Relaxed structures from a DFT study of the reaction B2H6(g) → BH3* + BH3(g) (dissociative adsorption) at the two atoms of one dimer (bare Ge and bare Ge) on otherwise H-covered Si(001)-2×1, with its top two layers of Ge

They can include metastable forms and reference structures, such as a clean host or a free molecule. Learned potentials proposed many of the starting structures, and made any amorphous part.

A slab (B2Ge32H52Si80), relaxed in r2SCAN+rVV10 with the first 64 atoms held:
166
Lattice="15.3748 0 0 0 15.3748 0 0 0 25" pbc="T T F"
H 1.922 0.789 6
H 5.766 0.789 6
H 9.609 0.789 6
H 13.453 0.789 6
H 1.922 3.055 6
H 5.766 3.055 6
H 9.609 3.055 6
H 13.453 3.055 6
H 1.922 4.633 6
H 5.766 4.633 6
H 9.609 4.633 6
H 13.453 4.633 6
H 1.922 6.899 6
H 5.766 6.899 6
H 9.609 6.899 6
H 13.453 6.899 6
H 1.922 8.476 6
H 5.766 8.476 6
H 9.609 8.476 6
H 13.453 8.476 6
H 1.922 10.742 6
H 5.766 10.742 6
H 9.609 10.742 6
H 13.453 10.742 6
H 1.922 12.32 6
H 5.766 12.32 6
H 9.609 12.32 6
H 13.453 12.32 6
H 1.922 14.586 6
H 5.766 14.586 6
H 9.609 14.586 6
H 13.453 14.586 6
Si 1.922 1.922 6.968
Si 5.766 1.922 6.968
Si 9.609 1.922 6.968
Si 13.453 1.922 6.968
Si 1.922 5.766 6.968
Si 5.766 5.766 6.968
Si 9.609 5.766 6.968
Si 13.453 5.766 6.968
Si 1.922 9.609 6.968
Si 5.766 9.609 6.968
Si 9.609 9.609 6.968
Si 13.453 9.609 6.968
Si 1.922 13.453 6.968
Si 5.766 13.453 6.968
Si 9.609 13.453 6.968
Si 13.453 13.453 6.968
Si 0 1.922 8.327
Si 3.844 1.922 8.327
Si 7.687 1.922 8.327
Si 11.531 1.922 8.327
Si 0 5.766 8.327
Si 3.844 5.766 8.327
Si 7.687 5.766 8.327
Si 11.531 5.766 8.327
Si 0 9.609 8.327
Si 3.844 9.609 8.327
Si 7.687 9.609 8.327
Si 11.531 9.609 8.327
Si 0 13.453 8.327
Si 3.844 13.453 8.327
Si 7.687 13.453 8.327
Si 11.531 13.453 8.327
Si 3.871 0 9.686
Si 7.663 0 9.685
Si 11.558 0 9.683
Si 15.351 0 9.683
Si 3.868 3.844 9.684
Si 7.663 3.845 9.687
Si 11.555 3.844 9.684
Si 15.346 3.844 9.685
Si 3.865 7.687 9.683
Si 7.663 7.687 9.681
Si 11.559 7.687 9.684
Si 15.347 7.687 9.683
Si 3.868 11.531 9.684
Si 7.664 11.53 9.687
Si 11.557 11.532 9.682
Si 15.346 11.531 9.685
Si 1.923 0 10.976
Si 9.611 -0.001 10.975
Si 1.92 3.844 10.975
Si 9.61 3.846 10.98
Si 1.919 7.688 10.975
Si 9.607 7.688 10.971
Si 1.92 11.532 10.974
Si 9.613 11.531 10.977
Si 5.768 -0.001 11.114
Si 13.456 0 11.109
Si 5.765 3.842 11.113
Si 13.448 3.847 11.113
Si 5.765 7.687 11.104
Si 13.456 7.687 11.113
Si 5.765 11.531 11.113
Si 13.449 11.528 11.113
Si 1.922 1.922 12.291
Si 9.615 1.92 12.289
Si 1.917 5.765 12.29
Si 9.639 5.774 12.299
Si 1.918 9.611 12.289
Si 9.643 9.604 12.291
Si 1.922 13.453 12.29
Si 9.613 13.453 12.292
Si 5.767 1.922 12.505
Si 13.453 1.921 12.496
Si 5.753 5.772 12.497
Si 13.428 5.766 12.504
Si 5.755 9.602 12.496
Si 13.429 9.608 12.503
Si 5.768 13.45 12.507
Si 13.452 13.453 12.496
Ge 0.083 1.922 13.8
Ge 3.76 1.922 13.803
Ge 7.777 1.919 13.799
Ge 11.452 1.928 13.8
Ge 7.761 5.734 13.798
Ge 0.068 5.761 13.788
Ge 3.752 5.769 13.809
Ge 11.448 9.5 13.847
Ge 0.069 9.614 13.787
Ge 3.753 9.609 13.807
Ge 7.767 9.638 13.786
Ge 7.776 13.448 13.807
Ge 11.452 13.445 13.802
Ge 0.082 13.452 13.799
Ge 3.759 13.453 13.803
Ge 11.448 5.875 13.85
Ge 8.748 7.69 14.813
Ge 0.682 -0.001 15.123
Ge 3.157 0 15.125
Ge 8.381 -0.001 15.126
Ge 10.857 0 15.122
Ge 0.677 3.848 15.122
Ge 3.153 3.843 15.127
Ge 8.416 3.83 15.124
Ge 10.891 3.88 15.099
Ge 0.65 7.688 15.107
Ge 3.119 7.691 15.121
Ge 0.677 11.527 15.12
Ge 3.153 11.532 15.126
Ge 8.415 11.531 15.127
Ge 10.89 11.492 15.099
Ge 11.161 7.689 15.539
H 0.086 -0.001 16.538
H 3.755 0 16.54
H 7.782 0.003 16.54
H 11.449 0.002 16.539
H 0.083 3.846 16.537
H 3.755 3.848 16.541
H 7.789 3.845 16.526
H 11.446 3.842 16.531
H 0.061 7.688 16.525
H 0.081 11.528 16.535
H 3.752 11.527 16.541
H 7.789 11.494 16.531
H 11.449 11.529 16.53
H 3.676 7.693 16.551
H 6.186 6.641 16.753
H 7.919 7.74 16.787
H 6.067 8.684 16.82
B 6.75 7.761 17.114
B 6.183 6.408 18.06
H 6.946 5.535 18.31
H 5.054 6.402 18.426
H 6.726 7.565 18.406

A slab (B2Ge32H52Si80), relaxed in r2SCAN+rVV10 with the first 64 atoms held:
166
Lattice="15.3748 0 0 0 15.3748 0 0 0 25" pbc="T T F"
H 1.922 0.789 6
H 5.766 0.789 6
H 9.609 0.789 6
H 13.453 0.789 6
H 1.922 3.055 6
H 5.766 3.055 6
H 9.609 3.055 6
H 13.453 3.055 6
H 1.922 4.633 6
H 5.766 4.633 6
H 9.609 4.633 6
H 13.453 4.633 6
H 1.922 6.899 6
H 5.766 6.899 6
H 9.609 6.899 6
H 13.453 6.899 6
H 1.922 8.476 6
H 5.766 8.476 6
H 9.609 8.476 6
H 13.453 8.476 6
H 1.922 10.742 6
H 5.766 10.742 6
H 9.609 10.742 6
H 13.453 10.742 6
H 1.922 12.32 6
H 5.766 12.32 6
H 9.609 12.32 6
H 13.453 12.32 6
H 1.922 14.586 6
H 5.766 14.586 6
H 9.609 14.586 6
H 13.453 14.586 6
Si 1.922 1.922 6.968
Si 5.766 1.922 6.968
Si 9.609 1.922 6.968
Si 13.453 1.922 6.968
Si 1.922 5.766 6.968
Si 5.766 5.766 6.968
Si 9.609 5.766 6.968
Si 13.453 5.766 6.968
Si 1.922 9.609 6.968
Si 5.766 9.609 6.968
Si 9.609 9.609 6.968
Si 13.453 9.609 6.968
Si 1.922 13.453 6.968
Si 5.766 13.453 6.968
Si 9.609 13.453 6.968
Si 13.453 13.453 6.968
Si 0 1.922 8.327
Si 3.844 1.922 8.327
Si 7.687 1.922 8.327
Si 11.531 1.922 8.327
Si 0 5.766 8.327
Si 3.844 5.766 8.327
Si 7.687 5.766 8.327
Si 11.531 5.766 8.327
Si 0 9.609 8.327
Si 3.844 9.609 8.327
Si 7.687 9.609 8.327
Si 11.531 9.609 8.327
Si 0 13.453 8.327
Si 3.844 13.453 8.327
Si 7.687 13.453 8.327
Si 11.531 13.453 8.327
Si 3.871 0 9.686
Si 7.663 0 9.685
Si 11.558 0 9.683
Si 15.351 0 9.682
Si 3.868 3.843 9.684
Si 7.664 3.845 9.686
Si 11.559 3.843 9.682
Si 15.346 3.845 9.685
Si 3.866 7.688 9.683
Si 7.663 7.688 9.681
Si 11.56 7.688 9.684
Si 15.348 7.687 9.683
Si 3.868 11.531 9.685
Si 7.663 11.529 9.687
Si 11.555 11.53 9.685
Si 15.345 11.53 9.685
Si 1.923 0 10.975
Si 9.61 0 10.975
Si 1.921 3.843 10.974
Si 9.614 3.84 10.976
Si 1.92 7.688 10.975
Si 9.608 7.687 10.97
Si 1.92 11.531 10.974
Si 9.61 11.528 10.981
Si 5.768 0 11.115
Si 13.455 0.001 11.107
Si 5.765 3.842 11.111
Si 13.45 3.847 11.114
Si 5.765 7.689 11.104
Si 13.456 7.687 11.113
Si 5.765 11.532 11.113
Si 13.449 11.526 11.115
Si 1.922 1.922 12.29
Si 9.613 1.921 12.292
Si 1.919 5.765 12.288
Si 9.648 5.768 12.286
Si 1.917 9.61 12.29
Si 9.64 9.6 12.299
Si 1.921 13.453 12.289
Si 9.614 13.454 12.289
Si 5.768 1.924 12.506
Si 13.452 1.921 12.496
Si 5.756 5.772 12.491
Si 13.431 5.768 12.505
Si 5.754 9.604 12.499
Si 13.43 9.605 12.507
Si 5.766 13.452 12.506
Si 13.453 13.455 12.494
Ge 0.082 1.922 13.799
Ge 3.759 1.921 13.802
Ge 7.776 1.927 13.807
Ge 11.452 1.93 13.802
Ge 7.771 5.735 13.775
Ge 0.072 5.762 13.789
Ge 3.756 5.764 13.804
Ge 11.449 5.874 13.848
Ge 0.07 9.611 13.791
Ge 3.751 9.612 13.808
Ge 7.761 9.639 13.799
Ge 11.453 13.449 13.798
Ge 0.081 13.454 13.797
Ge 3.757 13.453 13.802
Ge 7.776 13.457 13.802
Ge 11.448 9.498 13.851
Ge 8.745 7.683 14.81
Ge 0.681 0 15.122
Ge 3.156 0 15.125
Ge 8.382 0.002 15.128
Ge 10.858 0.001 15.122
Ge 0.678 3.847 15.12
Ge 3.153 3.842 15.125
Ge 8.414 3.845 15.124
Ge 10.889 3.882 15.099
Ge 0.658 7.686 15.113
Ge 3.129 7.686 15.116
Ge 0.673 11.529 15.119
Ge 3.148 11.536 15.127
Ge 8.422 11.544 15.121
Ge 10.896 11.496 15.096
Ge 11.154 7.684 15.541
H 5.824 9.514 16.247
H 0.085 -0.001 16.537
H 3.755 0 16.539
H 11.449 -0.001 16.54
H 0.084 3.846 16.536
H 3.754 3.849 16.539
H 11.447 3.846 16.531
H 7.788 3.885 16.527
H 0.073 7.684 16.532
H 3.699 7.679 16.546
H 0.078 11.531 16.535
H 3.741 11.539 16.543
H 7.805 11.53 16.531
H 11.449 11.536 16.53
H 7.782 15.372 16.542
H 7.702 7.379 16.629
H 5.908 7.851 17.447
B 6.047 9.169 17.361
B 7.2 7.889 17.609
H 7.363 9.179 17.564
H 5.521 9.667 18.302
H 7.5 7.469 18.676

A slab (B2Ge32H52Si80), relaxed in r2SCAN+rVV10 with the first 64 atoms held:
166
Lattice="15.3748 0 0 0 15.3748 0 0 0 25" pbc="T T F"
H 1.922 0.789 6
H 5.766 0.789 6
H 9.609 0.789 6
H 13.453 0.789 6
H 1.922 3.055 6
H 5.766 3.055 6
H 9.609 3.055 6
H 13.453 3.055 6
H 1.922 4.633 6
H 5.766 4.633 6
H 9.609 4.633 6
H 13.453 4.633 6
H 1.922 6.899 6
H 5.766 6.899 6
H 9.609 6.899 6
H 13.453 6.899 6
H 1.922 8.476 6
H 5.766 8.476 6
H 9.609 8.476 6
H 13.453 8.476 6
H 1.922 10.742 6
H 5.766 10.742 6
H 9.609 10.742 6
H 13.453 10.742 6
H 1.922 12.32 6
H 5.766 12.32 6
H 9.609 12.32 6
H 13.453 12.32 6
H 1.922 14.586 6
H 5.766 14.586 6
H 9.609 14.586 6
H 13.453 14.586 6
Si 1.922 1.922 6.968
Si 5.766 1.922 6.968
Si 9.609 1.922 6.968
Si 13.453 1.922 6.968
Si 1.922 5.766 6.968
Si 5.766 5.766 6.968
Si 9.609 5.766 6.968
Si 13.453 5.766 6.968
Si 1.922 9.609 6.968
Si 5.766 9.609 6.968
Si 9.609 9.609 6.968
Si 13.453 9.609 6.968
Si 1.922 13.453 6.968
Si 5.766 13.453 6.968
Si 9.609 13.453 6.968
Si 13.453 13.453 6.968
Si 0 1.922 8.327
Si 3.844 1.922 8.327
Si 7.687 1.922 8.327
Si 11.531 1.922 8.327
Si 0 5.766 8.327
Si 3.844 5.766 8.327
Si 7.687 5.766 8.327
Si 11.531 5.766 8.327
Si 0 9.609 8.327
Si 3.844 9.609 8.327
Si 7.687 9.609 8.327
Si 11.531 9.609 8.327
Si 0 13.453 8.327
Si 3.844 13.453 8.327
Si 7.687 13.453 8.327
Si 11.531 13.453 8.327
Si 3.871 0 9.686
Si 7.663 0 9.685
Si 11.558 0 9.684
Si 15.351 0 9.683
Si 3.868 3.844 9.684
Si 7.663 3.845 9.686
Si 11.556 3.845 9.684
Si 15.346 3.844 9.685
Si 3.865 7.687 9.683
Si 7.663 7.687 9.681
Si 11.56 7.687 9.685
Si 15.348 7.687 9.683
Si 3.868 11.531 9.684
Si 7.663 11.53 9.686
Si 11.556 11.53 9.685
Si 15.346 11.53 9.685
Si 1.923 0 10.975
Si 9.611 0 10.975
Si 1.92 3.843 10.974
Si 9.609 3.843 10.979
Si 1.92 7.687 10.975
Si 9.607 7.687 10.972
Si 1.92 11.532 10.974
Si 9.609 11.531 10.979
Si 5.768 0 11.115
Si 13.456 0 11.109
Si 5.765 3.841 11.112
Si 13.45 3.847 11.114
Si 5.766 7.687 11.103
Si 13.457 7.687 11.113
Si 5.765 11.533 11.112
Si 13.45 11.527 11.114
Si 1.922 1.922 12.29
Si 9.613 1.921 12.291
Si 1.919 5.764 12.288
Si 9.642 5.773 12.296
Si 1.918 9.61 12.289
Si 9.642 9.602 12.296
Si 1.922 13.453 12.29
Si 9.613 13.454 12.291
Si 5.768 1.923 12.507
Si 13.453 1.921 12.496
Si 5.756 5.772 12.494
Si 13.433 5.767 12.505
Si 5.756 9.603 12.493
Si 13.433 9.608 12.505
Si 5.768 13.452 12.506
Si 13.453 13.453 12.497
Ge 0.083 1.922 13.8
Ge 3.759 1.922 13.803
Ge 7.776 1.924 13.805
Ge 11.452 1.929 13.8
Ge 7.759 5.735 13.8
Ge 0.073 5.762 13.79
Ge 3.755 5.763 13.804
Ge 11.451 5.871 13.848
Ge 11.451 9.504 13.848
Ge 0.073 9.612 13.791
Ge 3.755 9.612 13.804
Ge 7.759 9.639 13.8
Ge 11.452 13.446 13.801
Ge 0.083 13.452 13.8
Ge 3.759 13.453 13.803
Ge 7.777 13.451 13.804
Ge 8.778 7.687 14.778
Ge 0.682 0 15.123
Ge 3.158 0 15.125
Ge 8.381 -0.001 15.127
Ge 10.857 0 15.122
Ge 0.679 3.847 15.121
Ge 3.154 3.842 15.127
Ge 8.415 3.836 15.13
Ge 10.89 3.88 15.101
Ge 0.659 7.687 15.111
Ge 3.13 7.687 15.112
Ge 0.679 11.528 15.122
Ge 3.155 11.533 15.127
Ge 8.415 11.538 15.129
Ge 10.89 11.495 15.101
Ge 11.163 7.688 15.535
H 0.086 0 16.538
H 3.756 0 16.539
H 7.782 -0.001 16.542
H 11.449 0 16.539
H 0.082 3.846 16.536
H 3.755 3.847 16.541
H 11.451 3.844 16.531
H 7.791 3.865 16.533
H 0.076 7.687 16.531
H 3.694 7.687 16.541
H 0.083 11.528 16.537
H 3.756 11.528 16.541
H 7.791 11.51 16.532
H 11.45 11.532 16.532
H 5.978 7.714 17.04
H 7.713 6.674 17.227
H 7.71 8.759 17.226
B 7.201 7.716 17.502
B 5.656 7.714 18.322
H 5.158 6.671 18.597
H 5.152 8.754 18.595
H 6.906 7.718 18.772

A slab (BGe32H49Si80), relaxed in r2SCAN+rVV10 with the first 64 atoms held:
162
Lattice="15.3748 0 0 0 15.3748 0 0 0 25" pbc="T T F"
H 1.922 0.789 6
H 5.766 0.789 6
H 9.609 0.789 6
H 13.453 0.789 6
H 1.922 3.055 6
H 5.766 3.055 6
H 9.609 3.055 6
H 13.453 3.055 6
H 1.922 4.633 6
H 5.766 4.633 6
H 9.609 4.633 6
H 13.453 4.633 6
H 1.922 6.899 6
H 5.766 6.899 6
H 9.609 6.899 6
H 13.453 6.899 6
H 1.922 8.476 6
H 5.766 8.476 6
H 9.609 8.476 6
H 13.453 8.476 6
H 1.922 10.742 6
H 5.766 10.742 6
H 9.609 10.742 6
H 13.453 10.742 6
H 1.922 12.32 6
H 5.766 12.32 6
H 9.609 12.32 6
H 13.453 12.32 6
H 1.922 14.586 6
H 5.766 14.586 6
H 9.609 14.586 6
H 13.453 14.586 6
Si 1.922 1.922 6.968
Si 5.766 1.922 6.968
Si 9.609 1.922 6.968
Si 13.453 1.922 6.968
Si 1.922 5.766 6.968
Si 5.766 5.766 6.968
Si 9.609 5.766 6.968
Si 13.453 5.766 6.968
Si 1.922 9.609 6.968
Si 5.766 9.609 6.968
Si 9.609 9.609 6.968
Si 13.453 9.609 6.968
Si 1.922 13.453 6.968
Si 5.766 13.453 6.968
Si 9.609 13.453 6.968
Si 13.453 13.453 6.968
Si 0 1.922 8.327
Si 3.844 1.922 8.327
Si 7.687 1.922 8.327
Si 11.531 1.922 8.327
Si 0 5.766 8.327
Si 3.844 5.766 8.327
Si 7.687 5.766 8.327
Si 11.531 5.766 8.327
Si 0 9.609 8.327
Si 3.844 9.609 8.327
Si 7.687 9.609 8.327
Si 11.531 9.609 8.327
Si 0 13.453 8.327
Si 3.844 13.453 8.327
Si 7.687 13.453 8.327
Si 11.531 13.453 8.327
Si 3.87 0 9.685
Si 7.664 0 9.685
Si 11.556 0 9.685
Si 15.35 0 9.683
Si 3.867 3.844 9.684
Si 7.658 3.842 9.679
Si 11.564 3.841 9.677
Si 15.348 3.844 9.685
Si 3.869 7.687 9.688
Si 7.667 7.687 9.687
Si 11.553 7.687 9.691
Si 15.345 7.687 9.687
Si 3.867 11.531 9.684
Si 7.658 11.533 9.679
Si 11.564 11.534 9.677
Si 15.349 11.531 9.685
Si 1.922 0 10.975
Si 9.61 0 10.979
Si 1.921 3.844 10.976
Si 9.613 3.831 10.951
Si 1.919 7.687 10.976
Si 9.606 7.688 10.993
Si 1.921 11.53 10.976
Si 9.613 11.544 10.952
Si 5.768 0 11.114
Si 13.454 0 11.11
Si 5.765 3.842 11.11
Si 13.453 3.847 11.114
Si 5.771 7.687 11.115
Si 13.45 7.688 11.121
Si 5.764 11.533 11.11
Si 13.453 11.528 11.114
Si 1.922 1.922 12.29
Si 9.611 1.925 12.287
Si 9.619 5.736 12.277
Si 1.918 5.766 12.292
Si 1.918 9.609 12.292
Si 9.619 9.638 12.277
Si 9.612 13.45 12.287
Si 1.922 13.453 12.29
Si 5.766 1.923 12.504
Si 13.455 1.922 12.498
Si 5.757 5.763 12.503
Si 13.441 5.763 12.513
Si 5.757 9.611 12.503
Si 13.441 9.612 12.513
Si 5.766 13.452 12.504
Si 13.455 13.453 12.499
Ge 0.084 1.922 13.801
Ge 3.759 1.922 13.802
Ge 7.775 1.922 13.801
Ge 11.449 1.925 13.798
Ge 7.775 5.686 13.791
Ge 0.079 5.766 13.804
Ge 3.754 5.765 13.807
Ge 11.431 5.774 13.817
Ge 0.079 9.609 13.803
Ge 3.754 9.609 13.806
Ge 11.43 9.602 13.817
Ge 7.775 9.689 13.791
Ge 0.084 13.452 13.801
Ge 3.759 13.452 13.803
Ge 7.775 13.452 13.801
Ge 11.45 13.45 13.799
Ge 8.601 7.687 14.82
Ge 0.684 0 15.124
Ge 3.159 0 15.125
Ge 8.378 0 15.119
Ge 10.853 0.001 15.118
Ge 0.681 3.844 15.126
Ge 3.156 3.842 15.128
Ge 10.869 3.84 15.139
Ge 0.68 7.687 15.128
Ge 3.155 7.688 15.129
Ge 0.682 11.531 15.126
Ge 3.156 11.533 15.128
Ge 10.869 11.535 15.139
Ge 8.4 3.812 15.161
Ge 8.399 11.562 15.16
Ge 11.074 7.688 15.263
H 0.087 -0.001 16.538
H 3.757 0 16.539
H 7.778 -0.001 16.533
H 11.449 0.001 16.532
H 0.085 3.84 16.541
H 3.755 3.843 16.541
H 0.084 7.687 16.543
H 3.756 7.688 16.542
H 8.322 7.686 16.497
H 0.086 11.534 16.541
H 3.755 11.532 16.541
H 7.775 3.832 16.562
H 11.463 3.824 16.553
H 7.774 11.544 16.561
H 11.462 11.55 16.554
B 9.657 7.688 16.865
H 9.7 6.64 17.441
H 9.698 8.735 17.441
